Relaxed structures: amorphous Ge46Si17Se27Te10

A learned potential made each cell by melting and quenching, and DFT then relaxed it at 0 K.

A cell of the glass, with its volume free (46 Ge, 27 Se, 17 Si and 10 Te atoms), relaxed in r2SCAN+rVV10:
100
Lattice="13.8891 0 0 0 13.8891 0 0 0 13.8891" pbc="T T T"
Ge 1.838 12.667 0.18
Ge 5.438 2.572 0.32
Ge 7.48 10.875 0.472
Te 4.456 12.544 0.502
Si 9.397 7.733 0.563
Ge 8.217 13.198 0.671
Si 13.053 0.712 0.933
Se 11.218 6.321 0.865
Ge 1.509 1.159 1.121
Se 2.599 5.014 1.125
Se 11.648 2.503 1.393
Ge 0.367 8.384 1.528
Ge 4.679 8.493 1.599
Ge 6.687 0.938 1.729
Si 6.188 6.547 1.655
Ge 4.857 4.525 1.794
Ge 12.11 12.517 1.773
Ge 2.531 7.229 2.05
Te 1.692 10.716 2.116
Ge 9.872 13.141 2.477
Se 8.171 2.693 2.679
Ge 8.908 8.569 2.741
Si 10.153 1.56 2.869
Ge 7.429 10.474 2.958
Ge 4.035 12.162 3.338
Ge 1.852 1.217 3.574
Ge 7.579 6.791 3.621
Ge 13.108 9.139 3.594
Ge 5.087 9.918 3.563
Ge 13.54 11.568 3.6
Ge 5.823 13.844 3.787
Se 9.564 5.234 4.135
Si 4.662 3.903 4.16
Ge 10.798 8.889 4.161
Se 0.773 3.257 4.33
Si 8.837 11.955 4.276
Ge 4.149 1.606 4.399
Ge 2.472 7.067 4.506
Se 11.152 1.762 4.954
Ge 1.093 13.137 5.016
Ge 2.581 4.666 5.058
Si 0.416 8.005 5.301
Si 10.866 6.83 5.361
Ge 4.304 8.49 5.484
Ge 7.581 13.632 5.509
Se 10.379 10.792 5.566
Se 12.997 6.079 5.694
Ge 6.321 7.046 5.707
Ge 6.141 4.646 5.927
Si 9.125 1.579 6.018
Ge 8.46 3.915 5.999
Te 3.313 12.177 6.221
Ge 3.676 0.893 6.71
Se 0.79 9.616 6.821
Se 13.711 0.025 6.905
Se 7.817 8.199 7.209
Si 9.694 6.956 7.332
Si 2.865 4.468 7.457
Ge 3.188 9.387 7.692
Ge 6.585 12.942 7.728
Si 1.635 0.973 7.964
Ge 5.129 3.81 7.961
Se 9.543 4.778 7.974
Ge 5.567 1.378 8.221
Ge 9.54 1.078 8.393
Te 2.467 6.756 8.546
Se 11.259 8.213 8.451
Te 1.076 3.287 8.786
Se 8.89 12.721 8.783
Ge 11.666 12.624 9.184
Se 11.776 1.32 9.32
Se 5.825 8.746 9.754
Se 8.273 2.456 9.885
Te 2.382 13.437 9.96
Te 5.904 4.925 10.149
Si 4.504 6.98 10.127
Te 13.851 11.035 10.258
Ge 4.477 1.053 10.439
Si 10.728 8.029 10.644
Se 9.442 9.839 11.126
Ge 4.064 9.914 11.218
Se 9.877 6.009 11.274
Se 6.137 13.451 11.399
Se 12.867 7.772 11.609
Si 7.688 1.172 11.681
Ge 11.887 12.328 11.695
Ge 11.312 2.296 11.882
Te 3.213 7.518 12.215
Se 13.138 4.147 12.27
Ge 1.665 10.754 12.336
Se 13.116 0.544 12.444
Te 3.441 2.253 12.541
Si 11.792 5.891 12.566
Se 9.433 13.879 12.587
Se 7.382 3.083 12.905
Ge 13.613 9.514 13.373
Si 9.529 9.843 13.45
Ge 5.189 10.106 13.56
Se 7.52 6.644 13.654
Ge 11.666 10.96 13.796

A cell of the glass, with its volume free (46 Ge, 27 Se, 17 Si and 10 Te atoms), relaxed in r2SCAN+rVV10:
100
Lattice="13.8555 0 0 0 13.8555 0 0 0 13.8555" pbc="T T T"
Ge 1.541 5.615 0.399
Si 2.636 9.501 0.398
Se 5.148 12.078 0.476
Si 4.171 0.242 0.906
Se 6.705 9.175 1.199
Ge 13.117 12.187 1.245
Ge 7.987 5.784 1.377
Se 10.707 11.407 1.44
Ge 4.304 3.833 1.538
Si 8.657 8.032 1.676
Se 5.646 1.726 1.786
Te 1.321 7.852 1.775
Ge 1.712 3.512 1.901
Ge 11.581 5.593 2.022
Si 3.727 11.037 1.988
Se 9.505 4.135 2.216
Te 2.444 13.196 2.607
Ge 6.108 5.018 2.741
Ge 10.192 13.661 2.657
Te 12.861 0.69 2.867
Se 13.761 10.835 3.366
Te 13.136 4.369 3.902
Ge 9.076 9.063 3.869
Se 5.052 10.537 3.867
Se 5.316 6.833 4.14
Ge 4.595 0.313 4.327
Ge 11.077 2.708 4.256
Te 11.054 7.339 4.361
Se 7.833 1.471 4.546
Si 12.815 12.612 4.532
Ge 6.767 3.63 4.621
Se 3.122 2.251 4.821
Se 10.586 12.404 4.785
Ge 13.216 8.762 5.033
Ge 7.541 7.409 5.135
Ge 1.688 7.392 5.2
Si 4.716 3.503 5.876
Ge 3.743 5.727 5.899
Te 8.551 4.971 5.986
Si 4.202 10.854 6.013
Se 0.326 13.201 6.249
Se 8.061 11.318 6.485
Si 8.861 1.554 6.623
Ge 2.229 9.582 6.584
Se 11.096 2.001 6.662
Se 3.824 13.076 6.69
Se 12.311 10.097 6.849
Se 0.382 6.152 6.982
Ge 6.677 7.974 7.335
Si 0.455 11.107 7.28
Ge 6.094 10.302 7.393
Ge 8.082 13.401 7.633
Si 5.418 2.666 7.925
Si 4.645 6.866 7.85
Ge 5.721 0.226 8.029
Ge 7.764 3.256 8.009
Si 2.934 8.326 8.505
Te 11.511 5.005 8.922
Se 10.142 8.523 8.912
Si 1.212 6.846 8.978
Te 1.996 1.274 9.298
Ge 7.694 7.464 9.535
Se 0.248 11.893 9.453
Ge 3.781 3.255 9.612
Ge 9.395 13.147 9.697
Se 5.384 6.012 9.822
Ge 5.664 10.697 9.788
Ge 9.025 3.493 10.165
Se 13.641 8.204 10.205
Ge 5.448 13.072 10.248
Si 11.573 7.198 10.274
Ge 9.533 10.578 10.257
Ge 11.74 0.516 10.41
Ge 2.191 5.061 10.364
Ge 3.615 9.521 10.434
Ge 2.051 11.328 10.918
Ge 11.502 3.112 10.962
Ge 8.512 5.73 11.038
Ge 7.404 9.441 10.988
Ge 3.157 13.525 11.003
Ge 0.334 3.568 11.198
Si 7.577 13.542 11.251
Se 11.5 10.693 11.62
Ge 4.785 2.738 11.797
Te 7.356 2.109 12.038
Ge 10.461 6.466 12.316
Ge 3.127 6.125 12.417
Si 3.918 8.398 12.544
Se 13.582 5.584 12.637
Si 3.302 1.156 12.824
Se 11.256 0.552 12.902
Ge 6.302 8.265 12.898
Ge 7.018 5.885 12.961
Se 1.096 10.824 13.116
Se 8.012 12.203 13.076
Ge 10.394 12.221 13.062
Ge 4.931 4.694 13.175
Ge 11.517 4.381 13.331
Te 1.033 2.058 13.401
Se 10.212 8.373 13.844

A cell of the glass, with its volume free (46 Ge, 27 Se, 17 Si and 10 Te atoms), relaxed in r2SCAN+rVV10:
100
Lattice="13.7905 0 0 0 13.7905 0 0 0 13.7905" pbc="T T T"
Te 6.121 4.074 0.194
Ge 10.354 9.276 0.296
Si 13.332 4.024 0.537
Se 13.263 6.309 0.518
Se 8.981 11.215 0.661
Se 8.945 0.887 0.765
Ge 6.391 1.05 0.905
Ge 9.274 3.394 0.973
Se 9.333 7.185 1.103
Ge 4.106 9.638 1.081
Ge 1.781 3.317 1.23
Se 2.713 7.621 1.206
Ge 12.448 0.435 1.26
Ge 12.487 9.882 1.336
Si 7.133 7.66 1.694
Ge 11.65 2.78 1.751
Ge 2.366 12.695 1.792
Se 1.055 0.974 1.887
Se 6.143 12.433 1.861
Ge 6.285 5.491 2.417
Ge 12.402 12.032 2.525
Si 4.363 13.124 3.036
Se 12.745 8.475 3.213
Ge 0.854 11.653 3.41
Se 4.268 1.586 3.511
Ge 4.796 9.73 3.484
Si 2.123 3.985 3.553
Se 7.059 8.944 3.626
Ge 4.129 5.497 3.719
Ge 1.087 9.164 4.046
Se 9.328 13.493 3.967
Se 7.75 2.628 4.071
Te 0.252 5.432 4.179
Ge 3.345 7.875 4.15
Te 11.899 3.274 4.325
Ge 7.888 5.087 4.452
Si 11.075 12.145 4.528
Ge 2.132 1.748 4.819
Si 4.506 11.772 4.945
Ge 9.788 1.764 5.094
Se 9.611 10.489 5.178
Ge 1.044 13.182 5.282
Se 11.134 6.938 5.673
Ge 5.676 2.278 5.879
Te 5.485 5.059 5.975
Se 6.47 12.537 5.95
Se 0.435 8.634 6.35
Ge 2.091 6.501 6.443
Te 12.465 13.184 6.365
Se 4.028 8.329 6.545
Ge 2.739 12.033 6.627
Ge 10.223 8.832 6.762
Te 2.949 2.235 7.382
Se 8.702 4.482 7.498
Ge 2.269 9.727 7.484
Ge 9.451 2.178 7.606
Se 12.549 4.109 7.591
Ge 10.768 5.687 7.642
Se 8.095 8.056 7.578
Si 5.837 13.376 8.034
Si 3.522 13.653 8.201
Te 11.814 10.007 8.409
Te 6.927 1.842 8.556
Se 5.574 9.938 8.91
Si 11.389 2.771 9.041
Te 2.224 6.041 9.124
Se 12.866 1.065 9.324
Se 8.761 11.641 9.362
Ge 2.111 8.571 9.682
Si 6.513 11.894 9.661
Te 0.482 11.803 9.82
Ge 10.512 6.532 9.942
Si 8.375 7.795 9.873
Si 12.001 8.362 10.337
Ge 2.604 13.28 10.417
Se 6.708 6.362 10.599
Ge 4.103 9.417 10.716
Ge 11.097 4.29 10.92
Si 8.736 9.947 10.904
Si 13.743 1.587 11.428
Se 3.375 3.168 11.369
Ge 0.356 8.397 11.355
Ge 3.815 11.611 11.738
Ge 10.927 9.886 11.764
Ge 13.304 3.885 11.943
Si 6.054 12.31 11.931
Ge 5.078 7.552 11.967
Ge 12.679 11.775 12.001
Ge 9.443 0.806 12.059
Se 6.185 0.755 12.173
Ge 2.235 1.129 12.238
Se 9.243 3.406 12.152
Ge 0.734 6.119 12.198
Ge 12.03 0.354 12.632
Si 7.468 10.624 12.799
Ge 3.118 6.254 13.02
Ge 0.304 10.131 13.23
Si 3.617 3.953 13.49
Ge 6.111 8.868 13.718
Ge 2.516 11.144 13.726

A cell of the glass, with its volume free (46 Ge, 27 Se, 17 Si and 10 Te atoms), relaxed in r2SCAN+rVV10:
100
Lattice="13.8399 0 0 0 13.8399 0 0 0 13.8399" pbc="T T T"
Ge 2.391 1.913 0.087
Te 6.782 11.435 0.198
Ge 13.701 9.135 0.386
Se 0.244 2.737 0.645
Se 9.376 0.566 0.714
Ge 3.818 3.958 0.695
Ge 2.421 6.048 0.739
Ge 13.814 6.652 0.714
Si 10.232 12.299 1.028
Si 9.617 8.655 1.054
Ge 7.233 5.67 1.308
Te 12.7 12.604 1.264
Te 9.314 4.15 1.467
Se 7.472 8.041 1.553
Ge 2.049 12.01 1.758
Se 3.064 0.491 1.929
Se 3.417 7.762 2.156
Ge 13.382 10.351 2.608
Ge 12.401 6.693 2.744
Ge 11.247 8.932 2.833
Ge 7.149 11.472 2.827
Ge 0.894 2.158 2.916
Se 4.85 3.251 2.88
Se 9.543 11.635 3.116
Se 12.081 2.626 3.413
Ge 10.996 4.802 3.388
Ge 6.041 5.394 3.38
Ge 2.565 4.272 3.612
Te 6.411 13.803 3.653
Ge 5.655 9.532 3.763
Se 3.51 10.961 3.787
Si 3.897 6.346 3.953
Te 0.483 6.702 4.481
Se 10.02 9.095 4.934
Se 7.966 2.78 4.97
Ge 7.723 5.166 5.22
Ge 4.802 12.506 5.202
Ge 10.166 5.363 5.628
Ge 12.288 2.068 5.772
Se 11.185 13.838 5.821
Ge 2.416 3.576 5.946
Se 1.517 13.598 6.068
Si 10.809 7.512 6.348
Se 4.39 2.237 6.425
Ge 4.22 6.919 6.371
Te 6.016 10.46 6.39
Ge 13.193 7.687 6.591
Ge 0.733 1.953 6.655
Si 3.665 0.098 6.769
Ge 3.519 9.328 6.844
Si 7.821 2.35 7.192
Ge 11.256 3.737 7.197
Ge 6.426 5.939 7.176
Se 13.563 10.037 7.16
Te 7.038 13.819 7.273
Ge 2.769 5.367 7.617
Se 9.761 11.401 7.639
Ge 11.739 12.797 8.005
Ge 0.597 6.332 8.153
Se 7.402 7.885 8.244
Si 9.704 7.793 8.41
Ge 9.795 2.36 8.513
Si 6.815 4.002 8.581
Ge 2.019 11.262 8.6
Ge 13.082 4.389 8.744
Ge 0.834 2.526 9.046
Se 3.799 13.239 8.982
Ge 3.035 3.694 9.492
Ge 12.747 9.616 9.456
Ge 10.234 9.94 9.457
Ge 6.145 0.309 9.707
Te 3.776 9.425 9.697
Ge 10.464 0.373 9.826
Si 8.848 4.126 9.812
Ge 5.332 2.764 9.989
Si 10.006 6.158 10.063
Ge 0.081 7.562 10.166
Ge 0.255 0.673 10.564
Ge 12.316 5.764 10.671
Te 0.207 11.47 10.876
Ge 8.311 13.128 10.866
Ge 8.361 10.544 11.03
Si 2.074 8.294 11.238
Se 2.153 4.49 11.63
Te 11.897 1.571 11.75
Se 8.839 7.098 11.825
Se 2.371 0.778 11.886
Se 8.659 3.135 11.904
Se 5.315 6.678 11.98
Si 6.388 3.059 12.143
Si 3.066 6.488 12.286
Se 11.908 9.197 12.534
Si 1.469 10.019 12.666
Se 12.008 5.48 13.151
Si 10.6 7.404 13.204
Si 7.703 13.716 13.158
Si 5.748 4.901 13.381
Ge 9.353 10.587 13.383
Se 5.899 1.261 13.515
Se 3.205 11.137 13.546

A cell of the glass, with its volume free (46 Ge, 27 Se, 17 Si and 10 Te atoms), relaxed in r2SCAN+rVV10:
100
Lattice="13.7721 0 0 0 13.7721 0 0 0 13.7721" pbc="T T T"
Ge 6.833 3.632 0.236
Ge 8.636 1.933 0.338
Ge 1.468 0.44 0.411
Si 13.201 1.864 0.632
Ge 4.753 2.327 0.582
Si 2.509 7.375 0.576
Se 6.77 9.859 0.709
Se 4.775 6.984 0.796
Ge 13.581 4.255 1.055
Te 11.27 5.707 1.235
Ge 7.306 13.657 1.176
Ge 9.198 9.791 1.314
Se 3.629 11.266 1.495
Se 3.449 4.065 1.76
Si 1.502 10.355 1.921
Ge 9.734 3.529 2.017
Se 12.298 0.693 2.412
Ge 5.338 0.699 2.534
Ge 7.467 4.321 2.476
Se 1.611 8.155 2.541
Te 9.132 12.254 2.593
Ge 2.541 13.306 2.723
Ge 5.466 10.306 3.013
Ge 5.058 7.678 3.06
Ge 8.855 8.054 3.24
Se 0.586 11.703 3.418
Ge 2.309 2.547 3.458
Si 10.946 2.158 3.556
Te 0.455 4.559 3.59
Ge 7.087 6.42 3.639
Si 10.96 6.934 3.617
Ge 6.918 2.277 3.746
Se 12.26 8.856 3.818
Se 3.509 6.282 4.603
Ge 9.044 1.224 4.702
Si 12.361 3.432 4.909
Se 5.896 12.85 5.119
Ge 3.626 3.866 5.223
Ge 8.514 12.499 5.268
Ge 11.325 5.484 5.554
Te 8.672 9.07 5.653
Si 11.112 9.697 5.655
Se 11.607 11.958 5.748
Ge 5.963 3.335 5.758
Te 4.396 9.934 5.759
Ge 7.09 5.519 5.941
Te 1.019 0.44 6.73
Ge 3.81 7.57 6.682
Si 9.188 2.425 6.771
Ge 13.672 2.771 6.828
Ge 9.286 4.84 6.829
Ge 1.954 4.145 7.055
Si 12.64 6.499 7.315
Ge 6.128 13.415 7.397
Ge 6.973 1.946 7.533
Si 11.882 8.653 7.588
Ge 2.703 11.05 7.626
Ge 5.805 6.451 7.835
Te 1.454 6.588 7.899
Se 0.011 9.889 7.956
Ge 12.326 11.817 8.098
Se 10.557 1.515 8.393
Se 7.059 11.534 8.613
Te 3.905 13.337 8.746
Ge 12.389 3.038 8.872
Te 3.262 3.014 9.032
Se 6.815 8.205 9.123
Ge 13.754 13.603 9.147
Ge 9.617 5.441 9.202
Si 11.968 5.349 9.286
Se 3.728 9.641 9.433
Se 10.431 11.242 9.384
Ge 5.275 4.632 9.476
Ge 10.866 8.891 9.75
Ge 6.874 2.783 9.775
Si 5.114 11.399 9.839
Si 8.857 7.568 9.975
Se 1.338 12.118 10.496
Ge 8.474 13.738 10.511
Ge 13.636 1.859 10.596
Ge 8.816 3.785 10.804
Ge 13.101 8.433 11.031
Se 6.229 1.011 11.233
Se 12.895 5.827 11.298
Ge 1.774 3.47 11.426
Se 4.992 5.652 11.573
Ge 9.718 1.706 11.937
Se 8.752 11.731 12.048
Se 4.916 11.63 12.12
Ge 7.311 5.177 12.22
Si 12.066 1.344 12.377
Te 8.609 7.407 12.492
Se 3.1 1.534 12.644
Se 2.27 8.852 12.593
Si 0.537 12.455 12.663
Se 12.034 12.8 12.653
Se 12.384 9.198 13.317
Si 6.91 11.867 13.293
Si 0.637 10.216 13.536
Ge 1.935 5.056 13.727

A cell of the glass, with its volume free (46 Ge, 27 Se, 17 Si and 10 Te atoms), relaxed in r2SCAN+rVV10:
100
Lattice="13.7149 0 0 0 13.7149 0 0 0 13.7149" pbc="T T T"
Ge 13.063 10.855 0.149
Se 6.591 8.348 0.219
Ge 7.459 1.729 0.559
Ge 6.626 4.066 0.672
Ge 3.003 5.651 0.743
Se 4.96 12.269 0.722
Se 0.827 4.234 0.834
Ge 11.716 0.726 1.01
Ge 8.741 7.694 1.122
Se 12.216 7.104 1.446
Ge 2.631 8.093 1.554
Si 5.832 0.383 1.726
Ge 9.664 1.924 1.789
Ge 8.381 5.355 1.83
Se 1.796 0.982 1.861
Si 4.495 4.116 1.943
Ge 5.169 7.707 2.089
Se 12.272 10.908 2.43
Ge 4.021 1.801 2.46
Te 7.426 11.012 2.455
Ge 10.358 4.166 2.833
Si 12.536 13.143 2.899
Ge 9.067 8.988 3.321
Se 2.061 11.27 3.39
Ge 6.725 6.18 3.491
Ge 0.147 8.669 3.628
Si 1.078 13.337 3.614
Ge 7.045 13.275 3.689
Ge 5.57 9.57 3.763
Ge 9.225 0.696 3.888
Ge 4.737 5.027 4.192
Te 0.873 5.977 4.239
Ge 3.322 7.059 4.348
Se 11.202 8.336 4.503
Se 8.684 4.132 4.747
Se 11.194 13.297 4.723
Ge 3.97 1.456 4.87
Ge 7.453 8.017 4.924
Ge 3.977 11.152 4.89
Ge 5.288 13.17 5.421
Ge 1.767 0.831 5.616
Si 8.831 2.114 5.764
Se 0.178 2.55 5.819
Ge 4.8 3.419 6.019
Ge 0.544 9.229 6.222
Se 9.12 11.122 6.319
Te 11.508 5.149 6.364
Si 10.792 9.621 6.421
Ge 6.207 9.371 6.474
Si 0.174 5.804 6.64
Ge 4.173 7.827 6.553
Ge 6.759 2.326 6.937
Se 12.637 10.786 7.091
Te 2.894 10.15 7.163
Te 10.548 1.431 7.472
Si 1.036 3.871 7.531
Si 5.739 0.262 7.622
Se 9.812 7.992 7.73
Si 3.393 3.96 7.925
Se 1.778 13.595 7.855
Se 0.603 7.553 8.011
Te 6.881 6.005 8.404
Ge 4.143 6.206 8.449
Ge 8.285 10.023 8.448
Se 7.451 12.936 8.74
Si 7.456 3.558 8.838
Si 3.737 0.524 8.903
Ge 11.507 4.971 8.999
Ge 9.773 3.104 9.298
Se 13.594 3.809 9.51
Ge 11.423 7.488 9.718
Si 3.953 2.684 9.842
Se 10.139 11.069 9.895
Ge 12.361 12.99 10.509
Te 4.018 12.385 10.615
Ge 6.188 2.933 10.706
Te 3.514 7.422 10.667
Te 0.461 10.9 10.668
Si 6.545 12.756 10.863
Ge 6.976 7.147 11.082
Se 9.73 1.675 11.278
Se 9.574 6.644 11.363
Se 6.726 10.578 11.536
Te 0.584 0.932 11.63
Se 2.699 3.456 11.634
Ge 7.422 1.135 11.862
Ge 9.063 10.547 11.916
Se 13.653 7.207 12.013
Ge 6.226 4.929 12.113
Si 3.878 5.37 12.184
Se 11.512 4.111 12.781
Ge 9.972 8.485 12.857
Ge 11.673 12.704 12.924
Ge 1.632 11.269 13.06
Se 3.179 9.45 13.237
Ge 2.985 13.466 13.212
Si 12.34 8.59 13.343
Ge 13.114 2.358 13.461
Se 9.386 12.218 13.549
Si 12.999 5.637 13.57
